Relaxed structures: K2IrBr6

In K2IrBr6, every K atom was replaced by Na or Ag. Each began in the structure of K2IrBr6, and the atoms and the lattice relaxed within its symmetry.

K2IrBr6 (Fm-3m), relaxed in PBEsol (our DFT code):
{"group": "Fm-3m", "cell": {"a": 10.157}, "sites": [["Br", "24e", 0, 0, 0.2425], ["Ir", "4a", 0, 0, 0], ["K", "8c", 0.25, 0.25, 0.25]]}

K2IrBr6 (Fm-3m), relaxed in AM05 (Quantum ESPRESSO):
{"group": "Fm-3m", "cell": {"a": 10.365}, "sites": [["Br", "24e", 0, 0, 0.238], ["Ir", "4a", 0, 0, 0], ["K", "8c", 0.25, 0.25, 0.25]]}

Na2IrBr6 (Fm-3m), unstable to distortion according to a learned potential, relaxed in PBEsol (our DFT code):
{"group": "Fm-3m", "cell": {"a": 9.989}, "sites": [["Br", "24e", 0, 0, 0.2455], ["Ir", "4a", 0, 0, 0], ["Na", "8c", 0.25, 0.25, 0.25]]}

Na2IrBr6 (Fm-3m), unstable to distortion according to a learned potential, relaxed in AM05 (Quantum ESPRESSO):
{"group": "Fm-3m", "cell": {"a": 10.145}, "sites": [["Br", "24e", 0, 0, 0.2423], ["Ir", "4a", 0, 0, 0], ["Na", "8c", 0.25, 0.25, 0.25]]}

Ag2IrBr6 (Fm-3m), unstable to distortion according to a learned potential, relaxed in PBEsol (our DFT code):
{"group": "Fm-3m", "cell": {"a": 9.74}, "sites": [["Ag", "8c", 0.25, 0.25, 0.25], ["Br", "24e", 0, 0, 0.2491], ["Ir", "4a", 0, 0, 0]]}

Ag2IrBr6 (Fm-3m), unstable to distortion according to a learned potential, relaxed in AM05 (Quantum ESPRESSO):
{"group": "Fm-3m", "cell": {"a": 9.851}, "sites": [["Ag", "8c", 0.25, 0.25, 0.25], ["Br", "24e", 0, 0, 0.2469], ["Ir", "4a", 0, 0, 0]]}

Ag2IrBr6 (Fm-3m), held on the lattice of K2IrBr6, relaxed in r2SCAN (our DFT code):
{"group": "Fm-3m", "cell": {"a": 10.296}, "sites": [["Ag", "8c", 0.25, 0.25, 0.25], ["Br", "24e", 0, 0, 0.2399], ["Ir", "4a", 0, 0, 0]]}

Ag2IrBr6 (Fm-3m), held on the lattice of K2IrBr6, relaxed in PBEsol (our DFT code):
{"group": "Fm-3m", "cell": {"a": 10.157}, "sites": [["Ag", "8c", 0.25, 0.25, 0.25], ["Br", "24e", 0, 0, 0.2412], ["Ir", "4a", 0, 0, 0]]}

Ag2IrBr6 (Fm-3m), held on the lattice of K2IrBr6, relaxed in AM05 (Quantum ESPRESSO):
{"group": "Fm-3m", "cell": {"a": 10.371}, "sites": [["Ag", "8c", 0.25, 0.25, 0.25], ["Br", "24e", 0, 0, 0.2367], ["Ir", "4a", 0, 0, 0]]}
